Relaxed structures: amorphous Sb50Se45S5

A learned potential made each cell by melting and quenching, and DFT then relaxed it at 0 K.

A cell of the glass, with its volume free (5 S, 50 Sb and 45 Se atoms), relaxed in r2SCAN+rVV10:
100
Lattice="14.5157 0 0 0 14.5157 0 0 0 14.5157" pbc="T T T"
Sb 11.702 2.974 0.011
Se 0.573 7.916 0.113
Sb 13.322 5.955 0.24
Sb 5.722 10.475 0.207
Sb 9.002 2.143 0.631
Sb 7.695 4.776 0.624
Se 10.225 13.549 0.751
Se 6.398 7.959 0.874
Sb 13.565 9.752 1.114
Sb 12.845 13.955 1.381
Se 8.946 10.15 1.668
Se 1.027 0.415 2.233
Sb 0.386 2.974 2.232
Se 12.308 2.247 2.497
S 3.597 3.287 2.643
Se 5.345 11.54 2.599
Sb 10.845 8.561 2.657
Sb 4.335 0.938 2.94
Se 6.887 1.179 2.896
Se 12.782 6.074 2.868
Sb 9.16 12.42 2.862
Sb 10.497 4.799 3.177
Sb 2.292 8.581 3.247
Se 8.953 6.962 3.334
S 0.153 9.817 3.304
Se 1.67 6.029 3.493
Sb 4.17 5.302 4.016
Sb 5.862 9.507 4.124
Se 11.435 12.005 4.109
Sb 14.283 0.102 4.597
Sb 2.074 12.827 4.978
Sb 1.051 2.663 5.057
Sb 9.973 1.242 5.201
Se 7.58 4.406 5.214
Sb 10.994 9.718 5.391
Sb 7.152 1.777 5.477
Se 7.846 10.498 5.509
Se 2.483 8.641 5.819
Sb 3.833 0.49 5.857
Se 13.538 3.913 6.052
Sb 4.112 10.702 6.109
Sb 10.013 5.239 6.173
Se 5.971 13.414 6.161
Se 3.801 4.353 6.322
Sb 14.2 6.444 6.363
Se 13.387 10.072 6.399
S 5.913 7.395 6.549
Sb 9.935 13.239 6.615
Sb 8.102 8.403 7.124
Sb 10.884 2.762 7.435
Se 1.27 12.236 7.391
Sb 6.142 5.12 7.564
Se 12.26 13.762 7.588
Se 12.106 6.638 7.975
Se 6.149 2.116 8.442
Se 1.309 6.084 8.392
Sb 12.776 11.38 8.608
Se 1.301 1.758 8.673
Se 10.334 10.397 8.699
Sb 6.282 14.091 8.735
Se 8.679 5.692 8.843
Sb 4.509 9.332 8.763
Se 8.905 14.176 8.934
Sb 2.498 13.924 8.964
Se 7.064 9.538 9.217
Sb 13.039 4.517 9.524
Sb 8.986 3.181 9.568
Sb 0.173 8.057 9.73
Se 4.618 6.013 10.035
Sb 4.021 3.355 10.496
Se 4.443 11.308 10.545
Sb 9.011 11.711 10.557
Se 0.79 12.904 10.636
Sb 0.235 2.279 11.006
S 2.212 8.474 10.964
Se 11.044 3.811 11.143
Se 13.671 6.267 11.423
Se 3.875 0.594 11.51
Sb 11.116 7.802 11.657
Se 10.977 13.016 11.659
Se 12.876 9.671 11.93
Sb 5.744 7.37 11.995
Sb 2.298 10.831 11.971
Sb 6.436 3.332 12.161
Sb 8.075 5.697 12.398
Se 9.169 9.63 12.446
Sb 8.476 1.181 12.475
Sb 2.002 4.135 12.455
Sb 1.472 0.251 12.757
Se 7.1 13.558 13.008
Sb 11.209 11.125 13.46
Se 12.9 0.808 13.634
Sb 4.951 0.244 13.965
Se 11.01 7.036 14.203
Se 2.381 2.342 14.278
Se 3.351 9.407 14.321
Se 3.449 12.741 14.256
S 5.545 3.785 14.394
Sb 4.219 6.889 14.387
Se 14.151 12.028 14.386

A cell of the glass, with its volume free (5 S, 50 Sb and 45 Se atoms), relaxed in r2SCAN+rVV10:
100
Lattice="14.5189 0 0 0 14.5189 0 0 0 14.5189" pbc="T T T"
Sb 0.931 1.277 0.291
Sb 6.903 3.669 0.286
Sb 0.541 5.354 0.29
Sb 7.526 12.362 0.303
Se 9.262 2.638 0.386
Sb 10.719 5.344 0.444
Se 4.293 10.855 0.411
Sb 12.896 3.453 0.588
Se 2.153 3.452 1.18
Se 9.56 10.742 1.388
Sb 3.026 8.916 1.599
Se 0.555 9.737 1.618
Sb 8.726 8.382 1.926
Se 12.595 11.91 2.135
Se 6.214 8.552 2.442
Sb 0.644 12.227 2.381
Sb 11.747 14.376 2.397
Se 7.327 4.577 2.721
Sb 5.025 2.028 2.936
Se 7.188 0.617 3.016
S 0.068 6.251 3.215
Sb 8.908 2.562 3.352
Sb 13.274 4.132 3.439
Se 10.99 5.345 3.411
Se 3.563 14.418 3.358
Se 13.85 0.713 3.696
Sb 2.445 5.625 3.762
Se 6.983 11.924 4.046
Sb 11.98 8.039 4.206
S 10.28 14.023 4.349
Se 9.325 8.375 4.533
Sb 9.764 11.484 4.477
Se 3.608 10.151 4.589
Se 2.182 3.228 4.8
Sb 6.15 9.625 4.983
Se 0.8 11.947 5.009
Sb 5.497 5.841 5.112
Se 12.345 10.381 5.507
Sb 5.161 2.986 5.717
Sb 13.491 13.686 5.762
Se 7.853 2.757 5.9
Sb 3.893 14.319 5.944
Se 11.403 2.688 6.139
Sb 8.207 5.419 6.223
Sb 1.981 6.858 6.396
Sb 6.668 13.437 6.399
Se 12.372 6.9 6.499
Sb 3.213 11.609 6.727
Se 9.282 11.7 7.1
Sb 1.309 4.064 7.166
Se 4.447 6.883 7.26
Se 0.436 0.515 7.387
Sb 9.113 9.129 7.535
Se 5.741 11.259 7.553
Sb 10.599 0.819 7.782
Sb 12.08 9.191 7.835
Sb 10.867 4.293 8.139
Se 0.907 9.469 8.32
Se 7.345 5.781 8.608
Se 6.083 0.25 9.017
Sb 6.36 3.284 8.976
Se 12.538 12.401 9.065
Sb 3.504 0.653 9.205
Sb 3.379 3.587 9.184
Sb 13.121 1.048 9.336
S 9.552 2.488 9.279
Se 13.101 3.744 9.401
Sb 0.546 11.857 9.796
Se 8.054 9.38 9.947
Se 11.172 7.226 9.998
Se 9.262 13.468 10.441
Sb 1.191 8.306 10.605
Sb 3.863 9.458 10.582
Sb 6.845 12.255 10.962
Se 4.722 6.411 11.125
Sb 11.121 11.721 11.146
Se 3.417 11.938 11.261
Se 6.511 3.188 11.586
Sb 8.302 5.93 11.698
Sb 12.624 5.992 11.791
Sb 9.752 8.551 11.809
Se 14.417 10.251 11.781
Sb 3.43 1.501 12.02
Sb 0.642 2.187 12.045
Se 0.331 13.752 11.997
Se 11.665 1.145 12.16
Se 10.5 4.469 12.316
Se 1.376 4.801 12.305
Sb 9.007 0.773 12.575
Sb 4.147 4.347 12.668
Se 7.616 10.61 12.886
Se 6.344 13.99 12.858
Sb 4.881 8.344 13.01
Sb 12.502 13.436 13.145
Sb 2.253 12.042 13.646
Se 12.207 7.438 13.93
S 2.703 7.625 14.012
Se 7.44 6.143 14.136
S 9.652 13.568 14.236
Sb 3.529 14.516 14.476

A cell of the glass, with its volume free (5 S, 50 Sb and 45 Se atoms), relaxed in r2SCAN+rVV10:
100
Lattice="14.4929 0 0 0 14.4929 0 0 0 14.4929" pbc="T T T"
Se 2.611 10.504 0.034
Se 11.235 14.455 0.033
Sb 0.36 3.014 0.19
Se 7.412 1.226 0.438
Se 1.867 6.891 0.725
Sb 9.376 12.891 0.959
Sb 4.388 0.37 1.148
Se 2.856 3.095 1.074
Sb 8.851 5.912 1.053
Sb 10.805 10.418 1.434
Sb 3.467 8.663 1.751
Se 10.022 3.786 1.972
Se 6.179 4.629 2.018
Sb 12.387 7.254 2.037
Sb 5.713 12.385 1.972
Sb 1.96 13.488 1.954
Se 13.526 4.925 2.761
Se 6.747 8.729 2.782
Sb 7.818 2.623 2.964
Se 12.802 12.897 2.966
Sb 12.377 0.944 3.355
Se 10.225 7.108 3.382
Se 5.09 1.113 3.612
Sb 1.167 1.142 3.694
Sb 1.239 5.983 3.702
Sb 8.978 9.847 3.668
Sb 3.529 11.748 3.67
Sb 3.336 3.071 3.769
S 9.845 0.81 3.869
Sb 7.772 12.599 3.973
Se 0.686 10.299 4.241
Sb 6.832 6.643 4.36
Sb 13.943 8.096 4.707
Se 4.352 6.767 4.992
Se 11.427 10.422 5.173
Sb 13.499 12.014 5.398
Se 7.514 3.368 5.763
Se 12.711 0.932 5.935
Sb 10.303 2.144 5.938
Sb 4.413 13.339 5.927
Se 1.595 14.327 5.881
Se 6.5 11.541 5.958
Se 1.021 4.981 6.16
Sb 4.095 9.366 6.442
Se 11.474 5.993 6.48
Se 7.995 7.892 6.494
Se 3.9 2.623 6.801
S 9.425 0.496 7.49
Sb 1.474 2.014 7.534
Sb 3.453 5.25 7.463
Sb 8.993 5.602 7.531
Sb 0.053 7.683 7.547
Sb 7.129 1.359 7.639
Sb 11.137 9.433 7.596
Se 3.08 11.627 7.552
Se 13.619 10.154 8.061
Sb 12.757 4.547 8.212
Se 2.527 8.157 8.237
Se 9.883 11.616 8.205
Sb 6.237 9.014 8.603
Se 6.128 4.927 8.899
Sb 0.041 13.21 9.238
S 10.709 3.546 9.258
S 1.815 4.422 9.32
Sb 6.743 13.236 9.472
Se 2.021 0.451 9.599
Se 9.3 7.085 9.777
Sb 8.174 10.812 9.95
Sb 7.78 2.823 10.158
Se 12.949 6.208 10.225
Sb 4.013 12.295 10.151
Se 12.608 0.105 10.333
Sb 6.778 6.826 10.514
Se 4.752 9.864 10.793
Sb 14.047 2.077 11.135
Se 0.546 9.298 11.232
Se 9.335 0.88 11.345
Sb 10.888 5.026 11.303
S 5.781 1.909 11.369
Se 11.613 11.817 11.414
Sb 2.735 3.644 11.495
Sb 1.156 11.803 11.591
Sb 11.318 9.263 11.759
Se 4.409 5.486 12.169
Sb 6.911 14.278 12.177
Se 12.231 3.09 12.774
Se 0.772 4.794 12.775
Se 4.248 13.398 12.859
Sb 3.073 7.653 12.982
Se 0.867 0.945 13.109
Se 8.056 4.71 13.089
Sb 13.329 12.159 13.349
Sb 13.64 9.226 13.447
Se 8.26 11.697 13.38
Sb 9.783 2.072 13.748
Sb 9.283 9.18 13.821
Sb 5.147 11.061 13.822
Sb 6.008 3.446 14.081
Se 11.102 6.6 14.199
Se 5.269 7.977 14.454

A cell of the glass, with its volume free (5 S, 50 Sb and 45 Se atoms), relaxed in r2SCAN+rVV10:
100
Lattice="14.5672 0 0 0 14.5672 0 0 0 14.5672" pbc="T T T"
S 1.423 2.852 0.114
Sb 9.464 13.953 0.098
Sb 9.549 8.944 0.216
Se 7.715 1.377 0.45
Se 6.932 6.562 0.865
Se 0.291 9.883 0.873
Se 6.12 10.468 0.957
Sb 11.804 7.356 1.173
Se 0.708 13.866 1.688
Sb 4.366 12.19 1.833
Se 11.036 0.211 1.945
Sb 6.108 3.351 2.196
Sb 2.26 3.339 2.445
Sb 4.932 7.215 2.372
Sb 11.852 11.434 2.377
Se 4.204 1.559 2.534
Sb 9.468 3.573 2.719
Sb 14.499 1.527 2.78
Se 12.392 8.972 3.098
Se 3.217 10.276 3.111
S 9.154 5.938 3.403
Se 9.475 11.366 3.41
Se 11.951 3.788 3.617
Se 0.575 6.015 3.714
Se 5.77 13.301 3.708
Se 4.914 5.037 3.848
Sb 9.164 13.953 3.969
Se 6.406 8.481 4.093
Sb 1.108 11.309 4.284
Sb 11.245 6.105 4.771
Se 8.515 2.361 4.922
Se 0.136 0.622 5.202
Sb 2.373 7.248 5.228
Sb 6.507 11.452 5.393
Se 11.348 14.135 5.383
Sb 7.282 6.621 5.699
Sb 2.732 13.258 5.775
Sb 14.242 4.749 5.854
Se 9.197 8.424 6.044
Se 1.093 9.363 6
Sb 1.665 2.564 6.089
Sb 10.873 2.094 6.158
Se 7.942 13.405 6.514
S 10.422 5.182 6.936
S 12.495 8.392 6.935
Se 4.359 11.393 6.855
Sb 5.735 0.352 7.132
Se 13.725 11.803 7.113
Se 1.374 6.09 7.314
Se 4.676 3.965 7.385
Sb 7.147 2.84 7.842
Sb 6.267 8.21 7.983
Sb 10.534 7.41 8.058
Se 13.132 2.911 8.172
Sb 1.159 13.203 8.195
Sb 12.043 13.432 8.344
Se 9.681 1.335 8.425
Se 3.815 7.491 8.515
Se 10.2 11.606 8.58
Sb 0.923 1.634 8.783
Sb 13.732 9.241 8.867
S 3.455 0.573 9.029
Se 7.604 6.46 9.427
Sb 6.26 13.252 9.439
Sb 4.415 5.158 9.644
Sb 2.897 10.957 9.913
Sb 7.385 10.559 10.004
Se 13.381 6.764 10.106
Sb 11.618 2.304 10.167
Se 6.474 2.527 10.344
Se 2.034 4.338 10.397
Se 10.304 4.554 10.429
Sb 11.629 10.547 10.518
Se 13.036 12.712 10.714
Sb 3.81 13.561 10.897
Sb 1.245 6.792 10.991
Sb 7.847 0.439 11.091
Sb 5.065 9.344 11.236
Se 1.073 10.466 11.757
Sb 7.325 6.889 12.038
Se 13.446 3.368 12.303
Se 9.71 8.005 12.302
Se 1.008 0.022 12.36
Sb 11.734 5.46 12.426
Se 8.128 11.681 12.353
Se 10.774 0.679 12.832
Sb 8.005 4.057 12.769
Se 4.423 2.17 12.872
Sb 5.656 11.414 13.145
Sb 6.036 0.221 13.399
Sb 13.495 8.553 13.679
Sb 0.824 6.323 13.792
Se 3.069 7.664 13.901
Sb 2.373 10.183 13.975
Sb 13.691 13.956 14.085
Sb 5.474 4.646 14.242
Sb 2.642 0.757 14.31
Sb 12.461 2.023 14.415
Se 9.987 4.729 14.376
Se 11.176 11.008 14.437

A cell of the glass, with its volume free (5 S, 50 Sb and 45 Se atoms), relaxed in r2SCAN+rVV10:
100
Lattice="14.5429 0 0 0 14.5429 0 0 0 14.5429" pbc="T T T"
Se 14.135 5.54 0.53
Sb 6.583 12.568 0.507
Sb 11.265 13.23 0.592
Sb 2.341 10.635 0.757
Se 4.376 5.988 0.872
Sb 14.138 13.497 0.89
Sb 6.932 5.599 1.025
Sb 14.396 1.806 1.111
Se 1.195 8.381 1.394
Sb 12.64 7.446 1.46
Se 10.526 5.857 1.615
Sb 3.37 3.706 1.716
Se 4.729 9.887 1.689
Sb 4.393 14.016 1.832
Sb 5.749 2.039 1.919
Se 9.33 9.535 1.924
Se 10.26 2.416 2.247
Sb 11.626 10.753 2.249
Sb 12.642 3.352 2.88
S 8.257 13.803 2.871
Se 1.669 1.3 3.12
Se 14.206 12.546 3.317
Sb 10.528 0.144 3.53
Se 7.229 6.403 3.533
Sb 3.963 8.185 3.54
Sb 9.73 7.282 3.675
Se 1.246 5.448 3.833
Se 12.859 7.761 4.081
Sb 8.256 11.615 4.155
Sb 5.408 13.354 4.426
Se 1.893 9.446 4.496
Se 10.846 11.65 4.618
Se 12.91 1.61 4.848
Sb 8.321 3.447 4.773
Sb 0.435 14.504 4.879
Se 10.519 4.834 5.222
Se 5.693 9.404 5.211
Se 5.47 1.247 5.282
Sb 3.069 4.417 5.345
Se 3.062 12.641 5.266
Sb 0.588 7.415 5.534
Se 9.298 1.12 5.744
Se 14.047 10.103 6.614
Se 1.657 2.734 6.818
Sb 5.868 7.251 6.752
Sb 11.642 9.216 6.84
Se 8.348 12.158 6.767
S 7.212 4.026 6.944
Sb 13.831 3.966 6.857
Se 3.108 6.45 6.966
Se 8.649 7.892 6.968
Sb 3.849 10.84 6.977
Sb 11.543 0.301 7.36
Sb 9.888 5.713 7.671
Sb 5.534 0.688 7.806
S 12.156 6.843 7.79
Sb 6.142 12.409 8.109
Sb 8.131 2.052 8.333
Se 12.305 2.582 8.431
Se 13.558 13.471 8.783
Se 5.376 8.686 8.867
Sb 0.813 4.824 9.213
Se 11.363 10.518 9.162
Sb 0.061 10.645 9.405
Se 2.522 11.658 9.403
Se 10.069 14.343 9.448
Sb 1.542 14.27 9.522
Sb 8.794 10.305 9.654
Se 0.718 8.123 9.792
Sb 3.578 2.922 10.09
Sb 6.337 6.705 10.325
Sb 9.111 7.562 10.365
Se 0.966 2.516 10.484
Se 6.863 2.41 10.577
Sb 12.824 7.582 10.566
S 10.354 4.008 10.794
S 3.898 0.56 10.949
Sb 12.392 0.002 11.027
Se 13.778 5.262 11.295
Sb 7.209 13.347 11.558
Sb 8.148 4.35 11.783
Se 0.669 13.905 11.968
Se 3.957 4.37 12.172
Se 5.503 7.893 12.426
Sb 8.94 11.195 12.406
Sb 0.134 11.084 12.508
Sb 11.658 12.054 12.501
Se 2.558 9.915 12.821
Se 5.252 12.138 12.763
Se 9.509 7.372 12.925
Se 13.365 8.665 13.035
Sb 11.39 4.098 13.085
Sb 3.319 0.518 13.364
Se 12.515 1.814 13.431
Sb 1.028 7.309 13.547
Sb 5.828 2.04 13.644
Sb 2.063 3.155 13.667
Se 7.733 0.119 13.866
Se 8.992 3.283 13.939
Sb 7.384 8.244 14.194

A cell of the glass, with its volume free (5 S, 50 Sb and 45 Se atoms), relaxed in r2SCAN+rVV10:
100
Lattice="14.5146 0 0 0 14.5146 0 0 0 14.5146" pbc="T T T"
Se 0.814 7.472 0.044
Sb 10.622 13.733 0.039
Se 11.907 7.743 0.511
Se 9.144 3.205 0.556
Sb 1.197 3.338 0.556
Se 9.597 11.41 0.596
Sb 4.71 8.675 0.675
Sb 7.181 1.432 0.918
Se 0.18 12.724 1.034
Sb 7.855 6.119 1.113
Se 3.965 4.759 1.694
Sb 3.991 11.187 1.952
Se 7.586 8.568 2.214
Se 4.236 0.777 2.254
Sb 7.755 12.084 2.346
Sb 14.39 10.417 2.377
Se 9.982 5.862 2.592
Se 11.975 13.424 2.715
Se 8.619 14.509 2.666
S 0.691 1.384 3.095
Sb 2.599 6.569 3.08
Se 6.986 3.182 3.324
Sb 13.249 5.715 3.334
Sb 10.004 8.514 3.263
Sb 12.782 1.284 3.467
Sb 1.749 13.677 3.482
Sb 4.384 3 3.555
Se 2.113 10.252 3.722
Se 1.019 4.913 4.347
Sb 12.55 11.464 4.331
Se 13.3 8.059 4.531
Se 8.944 11.217 4.53
Sb 4.64 6.308 5.247
Sb 7.087 1.312 5.288
Se 12.34 4.475 5.443
Sb 6.694 9.844 5.364
Se 3.099 0.111 5.582
Sb 9.852 1.753 5.727
Se 9.256 7.868 5.673
Sb 0.066 12.902 5.74
Sb 9.719 4.727 5.761
Se 12.869 0.344 5.88
Se 5.882 12.296 5.868
Sb 0.748 7.549 6.288
Se 4.071 8.588 6.416
Sb 3.422 12.32 6.678
S 3.185 5.171 6.869
Se 6.625 3.245 7.027
Sb 4.066 2.897 7.383
Sb 10.95 8.88 7.446
Se 0.172 9.871 7.35
Sb 10.669 11.77 7.411
Se 6.829 6.423 7.517
Se 0.826 1.915 7.88
Sb 12.814 2.423 8.126
Sb 6.2 8.852 8.114
S 10.358 5.096 8.182
Se 14.164 6.217 8.233
Se 7.419 14.468 8.384
Sb 9.43 1.662 8.604
Sb 8.01 11.95 8.671
Se 3.588 13.524 9.034
Se 11.622 0.25 9.184
Sb 2.015 9.706 9.183
Se 9.138 8.694 9.366
S 12.002 11.181 9.431
Sb 0.99 13.487 9.402
Sb 8.532 6.083 9.509
Sb 3.982 6.24 9.845
Se 4.101 3.469 9.948
Sb 1.274 3.287 10.212
Sb 1.169 7.061 10.199
Se 12.912 3.575 10.578
Se 0.904 11.276 10.944
S 8.798 12.396 10.923
Se 7.413 3.098 11.19
Sb 5.832 1.067 11.27
Se 4.848 10.633 11.399
Sb 10.579 10.785 11.425
Se 12.925 8.385 11.562
Sb 1.202 0.77 11.653
Sb 12.843 1.326 12.043
Se 6.762 7.544 12.03
Se 10.267 5.571 12.162
Sb 9.56 2.405 12.623
Sb 3.885 12.776 12.619
Sb 4.119 5.76 12.72
Se 12.104 12.572 12.747
Se 1.651 4.571 12.808
Sb 12.725 6.212 13.012
Sb 2.775 8.325 13.042
Se 8.346 0.125 13.19
Se 4.805 2.411 13.345
Sb 6.492 10.061 13.323
Sb 9.035 7.552 13.383
Sb 13.641 9.416 13.937
Sb 2.939 1.014 14.447
Se 13.316 2.505 14.36
Sb 2.034 11.286 14.359
Se 5.743 12.693 14.422
